Relaxed structures from a DFT study of Nb on Mo's site beside an adatom of H in free-standing monolayer 2H-MoSe2

They can include metastable forms and reference structures, such as a clean host or a free molecule. Learned potentials proposed many of the starting structures, and made any amorphous part.

A slab (HMo35NbSe72, charge -1, net moment 1 μB), relaxed in HSE06:
109
Lattice="19.6876 0 0 -9.8438 17.05 0 0 0 19" pbc="T T F"
Se 9.836 1.893 7.241
Se 13.122 1.895 7.233
Se 16.41 1.933 7.213
Se 11.481 4.743 7.243
Se 14.765 4.755 7.238
Se -1.647 16.096 7.249
Se 1.621 16.091 7.233
Se 4.883 16.074 7.208
Se 0.007 1.909 7.273
Se 3.275 1.89 7.281
Se 6.556 1.892 7.258
Se -1.635 4.745 7.26
Se 1.644 4.741 7.269
Se 4.918 4.735 7.265
Se 8.198 4.738 7.254
Se -3.278 7.587 7.252
Se 0.003 7.582 7.26
Se 3.283 7.582 7.264
Se 6.561 7.58 7.266
Se 9.841 7.583 7.261
Se 13.124 7.587 7.253
Se -4.922 10.423 7.261
Se -1.64 10.421 7.257
Se 1.643 10.419 7.26
Se 4.926 10.421 7.273
Se 8.201 10.423 7.278
Se 11.483 10.425 7.271
Se -6.565 13.258 7.278
Se -3.284 13.259 7.26
Se -0.002 13.255 7.251
Se 3.287 13.252 7.262
Se 6.583 13.259 7.3
Se 9.833 13.272 7.313
Se -8.186 16.087 7.286
Se -4.921 16.098 7.268
Se 8.18 16.077 7.304
Mo 16.327 0.039 8.82
Mo 4.925 2.843 8.916
Mo 8.203 2.84 8.899
Mo 11.481 2.842 8.883
Mo -1.646 2.859 8.915
Mo 1.65 2.863 8.93
Mo 14.765 2.857 8.877
Mo -3.285 5.696 8.899
Mo 0.001 5.696 8.913
Mo 3.283 5.693 8.915
Mo 6.563 5.683 8.91
Mo 9.844 5.682 8.9
Mo 13.124 5.687 8.894
Mo -4.919 8.527 8.905
Mo -1.64 8.53 8.907
Mo 1.64 8.53 8.912
Mo 4.92 8.525 8.917
Mo 8.202 8.521 8.918
Mo 11.487 8.523 8.91
Mo -6.554 11.36 8.921
Mo -3.277 11.365 8.909
Mo 0 11.366 8.906
Mo 3.277 11.364 8.916
Mo 6.558 11.358 8.935
Mo 9.846 11.352 8.932
Mo -8.186 14.186 8.948
Mo -4.913 14.202 8.92
Mo -1.638 14.205 8.903
Mo 1.635 14.207 8.898
Mo 4.92 14.2 8.917
Mo -6.535 17.048 8.931
Mo -3.272 17.045 8.908
Mo -0.004 17.046 8.891
Mo 3.259 17.038 8.873
Nb 0.003 0 8.983
Mo 8.199 14.187 8.989
Se 9.85 1.892 10.539
Se 13.126 1.891 10.519
Se 16.395 1.887 10.528
Se 11.488 4.729 10.541
Se 14.763 4.734 10.541
Se 1.637 16.105 10.541
Se 4.911 16.122 10.527
Se 3.289 1.9 10.571
Se 6.571 1.893 10.556
Se -0.003 1.962 10.612
Se 4.924 4.738 10.562
Se 8.208 4.731 10.551
Se -1.651 4.752 10.558
Se 1.644 4.757 10.57
Se -3.281 7.58 10.554
Se -0.003 7.585 10.562
Se 3.279 7.582 10.565
Se 6.561 7.571 10.564
Se 9.848 7.568 10.558
Se 13.13 7.571 10.552
Se -4.912 10.412 10.563
Se -1.638 10.42 10.558
Se 1.635 10.421 10.563
Se 4.91 10.412 10.573
Se 8.202 10.404 10.579
Se 11.496 10.404 10.57
Se -6.539 13.244 10.582
Se 6.529 13.242 10.595
Se 9.864 13.224 10.592
Se -3.269 13.257 10.561
Se 0.002 13.262 10.553
Se 3.27 13.265 10.559
Se -8.135 16.082 10.618
Se -4.896 16.099 10.57
Se -1.63 16.1 10.552
Se 8.259 16.02 10.813
H 9.248 15.416 11.792

A slab (HMo35NbSe72, charge -1, net moment 1 μB), relaxed in HSE06:
109
Lattice="19.6876 0 0 -9.8438 17.05 0 0 0 19" pbc="T T F"
Se 0.003 1.948 7.234
Se -8.156 16.078 7.236
Se 3.284 1.895 7.273
Se 6.568 1.893 7.273
Se 9.849 1.893 7.282
Se 13.13 1.891 7.292
Se 16.406 1.878 7.312
Se -1.647 4.743 7.285
Se 4.924 4.741 7.273
Se 8.207 4.738 7.279
Se 11.488 4.735 7.286
Se 14.768 4.73 7.293
Se 1.644 4.756 7.269
Se -3.283 7.58 7.285
Se -0.002 7.584 7.278
Se 3.281 7.587 7.276
Se 6.564 7.582 7.282
Se 9.846 7.58 7.286
Se 13.126 7.578 7.289
Se -4.92 10.417 7.285
Se -1.641 10.419 7.282
Se 1.64 10.422 7.282
Se 4.919 10.421 7.284
Se 8.203 10.424 7.293
Se 11.482 10.424 7.294
Se -6.561 13.252 7.286
Se -3.278 13.256 7.279
Se 0.002 13.259 7.282
Se 3.282 13.261 7.291
Se 6.561 13.262 7.309
Se 9.83 13.267 7.312
Se -4.903 16.096 7.269
Se -1.633 16.098 7.276
Se 1.641 16.098 7.284
Se 4.922 16.1 7.308
Se 8.155 16.074 7.29
Nb 0.025 0.014 8.88
Mo 4.927 2.845 8.918
Mo 8.205 2.841 8.926
Mo 11.484 2.841 8.935
Mo 14.763 2.84 8.947
Mo -1.641 2.855 8.935
Mo 1.651 2.868 8.915
Mo -3.282 5.692 8.937
Mo 0.002 5.693 8.927
Mo 3.284 5.694 8.923
Mo 6.564 5.684 8.926
Mo 9.845 5.683 8.932
Mo 13.126 5.683 8.937
Mo -4.919 8.526 8.937
Mo -1.64 8.528 8.932
Mo 1.639 8.528 8.929
Mo 4.919 8.526 8.931
Mo 8.203 8.524 8.936
Mo 11.485 8.524 8.938
Mo -6.554 11.361 8.938
Mo -3.279 11.365 8.933
Mo -0.001 11.366 8.932
Mo 3.277 11.364 8.937
Mo 6.551 11.354 8.942
Mo 9.841 11.364 8.948
Mo -8.193 14.2 8.936
Mo -4.913 14.205 8.928
Mo -1.638 14.205 8.929
Mo 1.636 14.205 8.937
Mo -6.534 17.045 8.916
Mo -3.271 17.046 8.923
Mo -0.001 17.046 8.931
Mo 3.265 17.046 8.941
Mo 4.908 14.2 8.954
Mo 8.179 14.197 8.982
Mo 6.541 17.033 8.981
Se 0.015 1.926 10.591
Se 3.282 1.895 10.557
Se 6.562 1.894 10.571
Se 9.84 1.893 10.579
Se 13.118 1.893 10.591
Se 16.414 1.909 10.596
Se -1.635 4.744 10.582
Se 1.647 4.746 10.573
Se 4.921 4.735 10.571
Se 8.201 4.734 10.576
Se 11.483 4.736 10.584
Se 14.767 4.74 10.589
Se -3.278 7.583 10.587
Se 0.001 7.58 10.58
Se 3.279 7.578 10.578
Se 6.56 7.574 10.579
Se 9.843 7.575 10.584
Se 13.127 7.578 10.586
Se -4.916 10.419 10.588
Se -1.64 10.42 10.583
Se 1.635 10.416 10.583
Se 4.911 10.409 10.59
Se 8.199 10.412 10.592
Se 11.489 10.417 10.589
Se 6.538 13.236 10.61
Se -6.553 13.261 10.583
Se -3.279 13.261 10.58
Se -0.005 13.258 10.583
Se 3.265 13.252 10.595
Se 9.86 13.258 10.598
Se -8.169 16.1 10.591
Se -4.91 16.104 10.575
Se -1.641 16.101 10.578
Se 1.627 16.098 10.589
Se 4.888 16.093 10.609
Se 8.101 16.043 10.724
H 7.07 15.449 11.766

A slab (HMo35NbSe72, charge -2), relaxed in r2SCAN+rVV10:
109
Lattice="19.822 0 0 -9.911 17.1663 0 0 0 19" pbc="T T F"
Se 8.254 4.761 7.248
Se 11.568 4.761 7.248
Se 6.594 7.623 7.242
Se 9.911 7.625 7.233
Se 13.229 7.622 7.242
Se 8.23 10.477 7.209
Se 11.593 10.476 7.209
Se 0 1.938 7.256
Se 3.295 1.902 7.274
Se 6.601 1.898 7.265
Se 9.911 1.899 7.26
Se 13.221 1.898 7.265
Se 16.528 1.902 7.274
Se -1.651 4.777 7.264
Se 1.651 4.777 7.264
Se 4.948 4.765 7.258
Se 14.875 4.765 7.258
Se -3.296 7.635 7.257
Se 0 7.636 7.263
Se 3.297 7.635 7.257
Se -4.949 10.496 7.26
Se -1.649 10.494 7.267
Se 1.65 10.494 7.267
Se 4.95 10.496 7.26
Se -3.313 13.349 7.278
Se 0 13.348 7.272
Se 3.314 13.349 7.278
Se -6.626 13.357 7.3
Se 6.627 13.357 7.3
Se 9.911 13.376 7.292
Se -8.237 16.174 7.287
Se -4.953 16.201 7.275
Se -1.652 16.203 7.268
Se 1.652 16.203 7.268
Se 4.954 16.201 7.275
Se 8.237 16.174 7.287
Mo 9.912 11.405 8.802
Mo 3.329 0.003 8.933
Mo 16.494 0.003 8.933
Mo -1.656 2.885 8.929
Mo 1.656 2.885 8.929
Mo 4.954 2.864 8.919
Mo 8.259 2.859 8.911
Mo 11.564 2.859 8.911
Mo 14.869 2.864 8.919
Mo -3.302 5.733 8.916
Mo 0 5.735 8.921
Mo 3.303 5.733 8.916
Mo 6.605 5.722 8.905
Mo 9.911 5.718 8.895
Mo 13.218 5.722 8.905
Mo -4.951 8.582 8.909
Mo -1.65 8.587 8.921
Mo 1.65 8.587 8.921
Mo 4.951 8.582 8.909
Mo 8.251 8.58 8.883
Mo 11.571 8.579 8.883
Mo -3.299 11.436 8.927
Mo 0 11.441 8.928
Mo 3.3 11.436 8.927
Mo 6.61 11.425 8.915
Mo 13.212 11.425 8.915
Mo -4.954 14.305 8.942
Mo -1.651 14.299 8.929
Mo 1.651 14.299 8.929
Mo 4.954 14.305 8.942
Mo -3.298 17.159 8.926
Mo 0 17.16 8.921
Mo 3.298 17.159 8.925
Nb 0 0.012 8.956
Mo 8.287 14.29 8.999
Mo 11.536 14.29 8.999
Se 9.911 7.636 10.536
Se 8.299 10.501 10.537
Se 11.524 10.501 10.537
Se 3.304 1.918 10.581
Se 6.609 1.91 10.572
Se 9.911 1.91 10.569
Se 13.214 1.91 10.572
Se 16.518 1.918 10.581
Se 0 1.965 10.619
Se -1.656 4.788 10.579
Se 1.657 4.788 10.579
Se 4.958 4.775 10.569
Se 8.262 4.774 10.559
Se 11.56 4.773 10.559
Se 14.864 4.775 10.569
Se -3.307 7.635 10.573
Se 0 7.636 10.579
Se 3.308 7.635 10.573
Se 6.615 7.635 10.557
Se 13.207 7.635 10.557
Se -4.963 10.48 10.573
Se -1.65 10.486 10.585
Se 1.651 10.486 10.585
Se 4.964 10.48 10.573
Se -6.595 13.32 10.6
Se -3.301 13.342 10.587
Se 0 13.347 10.585
Se 3.301 13.342 10.587
Se 6.596 13.32 10.6
Se -8.217 16.22 10.636
Se -4.943 16.214 10.594
Se -1.648 16.209 10.582
Se 1.649 16.209 10.582
Se 4.944 16.214 10.594
Se 8.217 16.22 10.636
Se 9.911 13.485 10.819
H 9.91 14.746 11.791

A slab (HMo35NbSe72, charge -2), relaxed in r2SCAN+rVV10:
109
Lattice="19.822 0 0 -9.911 17.1663 0 0 0 19" pbc="T T F"
Se 9.905 1.904 7.239
Se 13.213 1.907 7.224
Se 16.524 1.93 7.205
Se 11.563 4.774 7.239
Se 14.87 4.782 7.233
Se -3.3 7.636 7.248
Se 13.217 7.635 7.25
Se -0.006 13.342 7.246
Se 3.302 13.339 7.248
Se -1.657 16.204 7.246
Se 1.633 16.2 7.228
Se 4.911 16.185 7.188
Se 0.004 1.915 7.265
Se 3.294 1.9 7.273
Se 6.6 1.903 7.256
Se -1.646 4.774 7.252
Se 1.651 4.77 7.266
Se 4.95 4.768 7.261
Se 8.255 4.77 7.251
Se 0.002 7.632 7.257
Se 3.303 7.635 7.261
Se 6.605 7.636 7.261
Se 9.91 7.637 7.256
Se -4.954 10.493 7.257
Se -1.652 10.489 7.253
Se 1.649 10.487 7.256
Se 4.96 10.501 7.266
Se 8.259 10.502 7.268
Se 11.566 10.497 7.261
Se -6.611 13.349 7.273
Se -3.308 13.347 7.257
Se 6.624 13.359 7.288
Se 9.9 13.37 7.304
Se -8.251 16.195 7.283
Se -4.955 16.205 7.261
Se 8.246 16.177 7.258
Mo 16.457 0.001 8.79
Mo 1.658 2.876 8.93
Mo 4.956 2.86 8.917
Mo 8.26 2.858 8.902
Mo 11.562 2.86 8.886
Mo 14.872 2.869 8.873
Mo 18.16 2.872 8.907
Mo -3.305 5.731 8.9
Mo -0.003 5.733 8.916
Mo 3.303 5.731 8.918
Mo 6.607 5.723 8.912
Mo 9.913 5.722 8.903
Mo 13.219 5.722 8.897
Mo -4.95 8.584 8.908
Mo -1.651 8.586 8.911
Mo 1.648 8.587 8.917
Mo 4.953 8.588 8.918
Mo 8.26 8.586 8.916
Mo 11.569 8.583 8.911
Mo -6.597 11.437 8.922
Mo -3.299 11.44 8.913
Mo -0.003 11.442 8.91
Mo 3.293 11.441 8.915
Mo 6.607 11.442 8.93
Mo 9.92 11.433 8.924
Mo -4.947 14.298 8.922
Mo -1.65 14.299 8.907
Mo 1.643 14.299 8.897
Mo 4.936 14.319 8.898
Mo -6.582 17.159 8.928
Mo -3.296 17.158 8.911
Mo -0.002 17.16 8.895
Mo 3.288 17.153 8.87
Mo -8.241 14.285 8.952
Mo 8.271 14.322 8.991
Nb 9.886 17.148 8.987
Se 9.92 1.904 10.549
Se 13.224 1.899 10.524
Se 16.518 1.854 10.518
Se 14.871 4.755 10.55
Se 1.657 16.211 10.548
Se 4.969 16.234 10.53
Se 3.307 1.906 10.579
Se 6.614 1.904 10.564
Se -0.009 1.964 10.615
Se -1.665 4.77 10.563
Se 1.651 4.784 10.577
Se 4.956 4.77 10.57
Se 8.264 4.765 10.56
Se 11.569 4.76 10.551
Se -3.303 7.627 10.564
Se -0.004 7.634 10.574
Se 3.302 7.636 10.574
Se 6.608 7.63 10.57
Se 9.916 7.625 10.564
Se 13.221 7.621 10.561
Se -4.946 10.482 10.572
Se -1.65 10.489 10.57
Se 1.644 10.492 10.575
Se 4.947 10.494 10.576
Se 8.263 10.488 10.582
Se 11.574 10.48 10.58
Se -6.585 13.334 10.592
Se -3.293 13.346 10.571
Se 9.927 13.333 10.608
Se 0.003 13.352 10.562
Se 3.298 13.362 10.559
Se 6.574 13.351 10.588
Se -8.204 16.191 10.628
Se -4.934 16.207 10.58
Se -1.641 16.208 10.561
Se 8.343 16.113 10.846
H 9.414 15.433 11.812

A slab (HMo35NbSe72, charge -2, net moment 2 μB), relaxed in r2SCAN+rVV10:
109
Lattice="19.822 0 0 -9.911 17.1663 0 0 0 19" pbc="T T F"
Se 9.905 1.906 7.241
Se 13.213 1.908 7.237
Se 16.519 1.939 7.219
Se 8.254 4.77 7.249
Se 11.56 4.773 7.241
Se 14.867 4.782 7.241
Se -3.301 7.636 7.25
Se 13.215 7.636 7.248
Se -1.655 16.208 7.246
Se 1.636 16.204 7.236
Se 4.922 16.193 7.217
Se 0.002 1.922 7.268
Se 3.295 1.905 7.272
Se 6.599 1.906 7.253
Se -1.647 4.775 7.26
Se 1.652 4.773 7.265
Se 4.949 4.768 7.26
Se 0.002 7.633 7.259
Se 3.304 7.634 7.261
Se 6.603 7.633 7.259
Se 9.907 7.633 7.253
Se -4.954 10.492 7.253
Se -1.649 10.491 7.254
Se 1.654 10.491 7.26
Se 4.958 10.494 7.268
Se 8.256 10.496 7.269
Se 11.562 10.496 7.259
Se -6.609 13.35 7.266
Se 0 13.346 7.251
Se 3.309 13.346 7.263
Se -3.306 13.35 7.254
Se 6.621 13.352 7.291
Se 9.9 13.362 7.297
Se -8.245 16.2 7.274
Se -4.954 16.208 7.258
Se 8.233 16.19 7.298
Mo 16.449 0.039 8.838
Mo 3.329 -0.001 8.925
Mo -1.661 2.874 8.919
Mo 1.658 2.88 8.93
Mo 4.954 2.861 8.914
Mo 8.257 2.86 8.9
Mo 11.559 2.862 8.89
Mo 14.867 2.873 8.888
Mo -3.306 5.732 8.905
Mo 0.001 5.733 8.917
Mo 3.302 5.731 8.916
Mo 6.607 5.722 8.909
Mo 9.91 5.721 8.9
Mo 13.214 5.725 8.897
Mo -4.954 8.584 8.905
Mo -1.652 8.586 8.91
Mo 1.651 8.586 8.916
Mo 4.953 8.584 8.917
Mo 8.257 8.58 8.914
Mo 11.564 8.581 8.906
Mo -6.6 11.44 8.914
Mo -3.3 11.444 8.908
Mo 0 11.444 8.91
Mo 3.302 11.443 8.919
Mo 6.603 11.439 8.932
Mo 9.915 11.433 8.923
Mo -8.245 14.286 8.94
Mo -4.949 14.3 8.915
Mo -1.651 14.303 8.905
Mo 1.647 14.306 8.904
Mo 4.955 14.303 8.92
Mo -3.298 17.162 8.907
Mo -0.003 17.164 8.896
Mo 3.284 17.157 8.885
Nb -0.001 -0.001 8.977
Mo 8.255 14.285 8.979
Se 9.913 1.907 10.549
Se 13.214 1.906 10.536
Se 16.509 1.903 10.547
Se 11.563 4.765 10.55
Se 4.946 16.23 10.543
Se 3.309 1.911 10.575
Se 6.612 1.906 10.56
Se -0.002 1.967 10.617
Se -1.661 4.782 10.567
Se 1.654 4.787 10.577
Se 4.957 4.769 10.566
Se 8.262 4.765 10.557
Se 14.863 4.768 10.552
Se -3.306 7.633 10.562
Se -0.003 7.636 10.57
Se 3.303 7.634 10.572
Se 6.607 7.625 10.567
Se 9.914 7.622 10.56
Se 13.217 7.626 10.557
Se -4.949 10.485 10.564
Se -1.651 10.492 10.565
Se 1.646 10.493 10.571
Se 4.947 10.483 10.578
Se 8.262 10.479 10.578
Se 11.573 10.478 10.569
Se -6.587 13.336 10.58
Se -3.296 13.349 10.564
Se 6.58 13.335 10.599
Se 9.929 13.319 10.59
Se -0.001 13.353 10.561
Se 3.295 13.357 10.568
Se -8.196 16.192 10.616
Se -4.934 16.208 10.571
Se -1.645 16.212 10.558
Se 1.647 16.216 10.554
Se 8.305 16.139 10.791
H 9.303 15.521 11.783

A slab (HMo35NbSe72, charge -2), relaxed in HSE06:
109
Lattice="19.6876 0 0 -9.8438 17.05 0 0 0 19" pbc="T T F"
Se 6.547 7.57 7.25
Se 9.844 7.573 7.241
Se 13.141 7.57 7.25
Se 8.164 10.403 7.214
Se 11.524 10.403 7.214
Se 0 1.928 7.265
Se 3.273 1.888 7.286
Se 6.557 1.886 7.275
Se 9.844 1.886 7.27
Se 13.131 1.886 7.275
Se 16.415 1.888 7.286
Se -1.64 4.745 7.273
Se 1.64 4.745 7.273
Se 4.914 4.733 7.267
Se 8.198 4.729 7.258
Se 11.49 4.729 7.258
Se 14.774 4.733 7.267
Se -3.273 7.583 7.267
Se 0 7.584 7.273
Se 3.274 7.583 7.267
Se -4.913 10.425 7.27
Se -1.638 10.423 7.279
Se 1.638 10.423 7.279
Se 4.914 10.425 7.27
Se -6.583 13.269 7.315
Se -3.291 13.26 7.29
Se 0 13.258 7.283
Se 3.291 13.26 7.29
Se 6.583 13.269 7.315
Se 9.844 13.288 7.306
Se -8.18 16.063 7.299
Se -4.919 16.092 7.287
Se -1.641 16.094 7.28
Se 1.641 16.094 7.28
Se 4.919 16.092 7.286
Se 8.18 16.063 7.299
Mo 9.845 11.319 8.793
Mo 3.309 0.003 8.938
Mo 16.379 0.003 8.938
Mo 4.921 2.845 8.922
Mo 8.203 2.84 8.914
Mo 11.485 2.84 8.914
Mo 14.767 2.845 8.922
Mo -1.646 2.868 8.931
Mo 1.646 2.868 8.931
Mo -3.281 5.694 8.918
Mo 0 5.696 8.924
Mo 3.281 5.694 8.918
Mo 6.56 5.683 8.907
Mo 9.844 5.68 8.896
Mo 13.128 5.683 8.907
Mo -4.917 8.523 8.911
Mo -1.639 8.528 8.924
Mo 1.639 8.528 8.924
Mo 4.917 8.524 8.911
Mo 8.193 8.521 8.882
Mo 11.494 8.521 8.882
Mo 6.56 11.348 8.918
Mo 13.128 11.348 8.917
Mo -3.277 11.36 8.931
Mo 0 11.365 8.932
Mo 3.278 11.36 8.931
Mo -4.919 14.209 8.947
Mo -1.639 14.203 8.933
Mo 1.639 14.203 8.933
Mo 4.919 14.209 8.947
Mo -3.275 17.044 8.93
Mo 0 17.045 8.925
Mo 3.275 17.044 8.93
Nb 0 0.015 8.959
Mo 8.228 14.194 9.007
Mo 11.459 14.194 9.007
Se 9.844 7.587 10.528
Se 8.245 10.431 10.527
Se 11.443 10.431 10.527
Se 3.283 1.906 10.576
Se 6.565 1.899 10.569
Se 9.844 1.899 10.565
Se 13.123 1.899 10.568
Se 16.405 1.906 10.576
Se 0 1.956 10.615
Se 4.925 4.744 10.564
Se 8.206 4.743 10.553
Se 11.481 4.743 10.553
Se 14.763 4.744 10.564
Se -1.645 4.756 10.575
Se 1.645 4.756 10.575
Se -3.285 7.583 10.568
Se 0 7.583 10.575
Se 3.286 7.583 10.568
Se 6.571 7.584 10.551
Se 13.116 7.584 10.551
Se -4.928 10.408 10.569
Se -1.64 10.415 10.581
Se 1.64 10.415 10.581
Se 4.929 10.408 10.57
Se -6.549 13.227 10.597
Se 6.549 13.227 10.597
Se -3.278 13.253 10.585
Se 0 13.257 10.582
Se 3.278 13.253 10.585
Se -8.158 16.113 10.632
Se -4.908 16.105 10.592
Se -1.636 16.101 10.579
Se 1.637 16.101 10.579
Se 4.908 16.105 10.592
Se 8.158 16.113 10.632
Se 9.843 13.406 10.832
H 9.844 14.655 11.786

A slab (HMo35NbSe72, charge -2), relaxed in HSE06:
109
Lattice="19.6876 0 0 -9.8438 17.05 0 0 0 19" pbc="T T F"
Se 9.837 1.892 7.245
Se 13.123 1.894 7.23
Se 16.413 1.928 7.204
Se 11.484 4.742 7.245
Se 14.769 4.753 7.237
Se 1.619 16.09 7.232
Se 4.868 16.067 7.188
Se 0.007 1.903 7.272
Se 3.273 1.889 7.281
Se 6.555 1.891 7.262
Se -1.634 4.744 7.258
Se 1.641 4.739 7.273
Se 4.917 4.737 7.268
Se 8.199 4.739 7.257
Se -3.277 7.586 7.255
Se 0.002 7.581 7.264
Se 3.281 7.584 7.268
Se 6.561 7.584 7.268
Se 9.843 7.585 7.262
Se 13.127 7.584 7.256
Se -4.92 10.422 7.262
Se -1.641 10.419 7.26
Se 1.638 10.416 7.263
Se 4.927 10.43 7.274
Se 8.202 10.43 7.275
Se 11.487 10.426 7.268
Se 3.276 13.247 7.253
Se -6.565 13.259 7.278
Se -3.286 13.257 7.262
Se -0.008 13.251 7.252
Se 6.583 13.27 7.299
Se 9.832 13.281 7.312
Se -8.196 16.087 7.291
Se -4.922 16.096 7.268
Se -1.647 16.095 7.252
Se 8.189 16.065 7.265
Mo 16.336 0.008 8.773
Mo 4.923 2.842 8.917
Mo 8.204 2.84 8.901
Mo 11.483 2.841 8.884
Mo -1.649 2.857 8.905
Mo 1.65 2.859 8.93
Mo 14.771 2.852 8.869
Mo -3.283 5.694 8.899
Mo -0.002 5.695 8.915
Mo 3.282 5.694 8.917
Mo 6.563 5.685 8.911
Mo 9.846 5.684 8.902
Mo 13.129 5.684 8.896
Mo -4.917 8.526 8.907
Mo -1.64 8.529 8.91
Mo 1.637 8.529 8.916
Mo 4.919 8.53 8.918
Mo 8.204 8.527 8.916
Mo 11.49 8.524 8.91
Mo -6.552 11.36 8.921
Mo -3.278 11.363 8.912
Mo -0.003 11.365 8.91
Mo 3.271 11.364 8.915
Mo 6.562 11.363 8.931
Mo 9.851 11.354 8.924
Mo -4.913 14.201 8.921
Mo -1.64 14.203 8.906
Mo 1.63 14.202 8.895
Mo 4.898 14.216 8.896
Mo -6.535 17.046 8.928
Mo -3.273 17.043 8.91
Mo -0.003 17.044 8.893
Mo 3.263 17.036 8.866
Mo -8.183 14.186 8.951
Mo 8.219 14.22 8.996
Nb 9.819 17.034 8.991
Se 16.406 1.837 10.503
Se 9.854 1.891 10.54
Se 13.136 1.885 10.512
Se 11.491 4.727 10.542
Se 14.77 4.722 10.54
Se 1.646 16.102 10.538
Se 4.938 16.126 10.514
Se 3.286 1.895 10.571
Se 6.57 1.892 10.556
Se -0.009 1.957 10.608
Se -1.654 4.74 10.555
Se 4.924 4.739 10.563
Se 8.209 4.733 10.552
Se 1.641 4.753 10.57
Se -3.282 7.576 10.556
Se -0.005 7.583 10.566
Se 3.28 7.585 10.567
Se 6.563 7.578 10.562
Se 9.849 7.573 10.556
Se 13.131 7.569 10.553
Se -4.913 10.411 10.564
Se -1.639 10.419 10.562
Se 1.633 10.422 10.566
Se 4.913 10.422 10.569
Se 8.206 10.415 10.575
Se 11.495 10.408 10.57
Se -6.539 13.244 10.583
Se 9.864 13.237 10.597
Se -3.271 13.256 10.563
Se 0.001 13.262 10.554
Se 3.272 13.272 10.551
Se 6.525 13.261 10.58
Se -8.144 16.081 10.618
Se -4.9 16.098 10.571
Se -1.63 16.099 10.553
Se 8.297 15.995 10.861
H 9.356 15.329 11.812

A slab (HMo35NbSe72), relaxed in r2SCAN+rVV10:
109
Lattice="19.822 0 0 -9.911 17.1663 0 0 0 19" pbc="T T F"
Se 6.61 1.907 7.848
Se 9.906 1.908 7.844
Se 13.202 1.911 7.839
Se 16.481 1.931 7.82
Se 0.027 1.961 7.807
Se -1.654 4.774 7.842
Se 1.661 4.781 7.847
Se 4.957 4.77 7.849
Se 8.257 4.77 7.848
Se 11.557 4.772 7.845
Se 14.858 4.78 7.842
Se -3.303 7.631 7.846
Se 0.001 7.63 7.847
Se 3.305 7.633 7.845
Se 6.607 7.629 7.848
Se 9.909 7.63 7.847
Se 13.212 7.634 7.846
Se -4.952 10.487 7.847
Se -1.65 10.489 7.846
Se 1.653 10.489 7.845
Se 4.953 10.485 7.842
Se 8.259 10.486 7.846
Se 11.565 10.488 7.848
Se -6.599 13.343 7.848
Se -3.299 13.348 7.847
Se 0.002 13.349 7.843
Se 3.304 13.349 7.841
Se 6.602 13.336 7.84
Se 9.918 13.344 7.846
Se -8.22 16.192 7.82
Se -4.943 16.21 7.848
Se -1.648 16.21 7.845
Se 1.651 16.212 7.841
Se 4.951 16.213 7.836
Se 8.231 16.165 7.803
Se 3.314 1.907 7.85
Mo 3.322 0 9.506
Mo 9.914 0 9.501
Mo 13.214 0.002 9.496
H 18.115 0.986 9.495
Mo -1.657 2.874 9.5
Mo 1.672 2.88 9.505
Mo 4.961 2.863 9.507
Mo 8.26 2.862 9.505
Mo 11.557 2.863 9.501
Mo 14.847 2.873 9.498
Mo 0 5.722 9.504
Mo 3.308 5.732 9.506
Mo 6.608 5.723 9.506
Mo 9.908 5.723 9.505
Mo 13.209 5.727 9.503
Mo 16.515 5.722 9.502
Mo -4.955 8.581 9.505
Mo -1.65 8.582 9.504
Mo 1.653 8.583 9.504
Mo 4.954 8.584 9.505
Mo 8.258 8.582 9.505
Mo 11.561 8.582 9.505
Mo -6.601 11.437 9.505
Mo -3.299 11.441 9.505
Mo 0.002 11.443 9.503
Mo 3.305 11.443 9.501
Mo 6.6 11.435 9.502
Mo 9.911 11.44 9.504
Mo -8.251 14.29 9.504
Mo -4.948 14.301 9.505
Mo -1.646 14.303 9.503
Mo 1.654 14.304 9.499
Mo 4.956 14.305 9.497
Mo 8.253 14.279 9.5
Nb -9.897 17.16 9.501
Mo -3.293 17.164 9.505
Mo 6.594 17.164 9.495
Se 3.312 1.906 11.162
Se 6.611 1.906 11.163
Se 9.909 1.907 11.16
Se 13.204 1.909 11.157
Se 16.481 1.928 11.174
Se 0.023 1.958 11.197
Se -1.656 4.772 11.162
Se 1.659 4.781 11.164
Se 4.957 4.77 11.164
Se 8.258 4.769 11.163
Se 11.559 4.769 11.16
Se 14.858 4.776 11.16
Se -3.303 7.629 11.161
Se 0.001 7.629 11.162
Se 3.305 7.634 11.165
Se 6.606 7.63 11.163
Se 9.909 7.63 11.163
Se 13.212 7.632 11.162
Se -4.951 10.487 11.163
Se -1.648 10.489 11.162
Se 1.654 10.491 11.16
Se 4.952 10.488 11.162
Se 8.257 10.489 11.161
Se 11.563 10.489 11.162
Se -6.6 13.344 11.162
Se -3.297 13.349 11.162
Se 6.6 13.339 11.157
Se 9.914 13.346 11.159
Se 0.005 13.35 11.159
Se 3.306 13.352 11.156
Se -8.225 16.193 11.187
Se -4.943 16.21 11.163
Se -1.644 16.21 11.161
Se 1.654 16.212 11.156
Se 4.951 16.213 11.155
Se 8.227 16.167 11.192
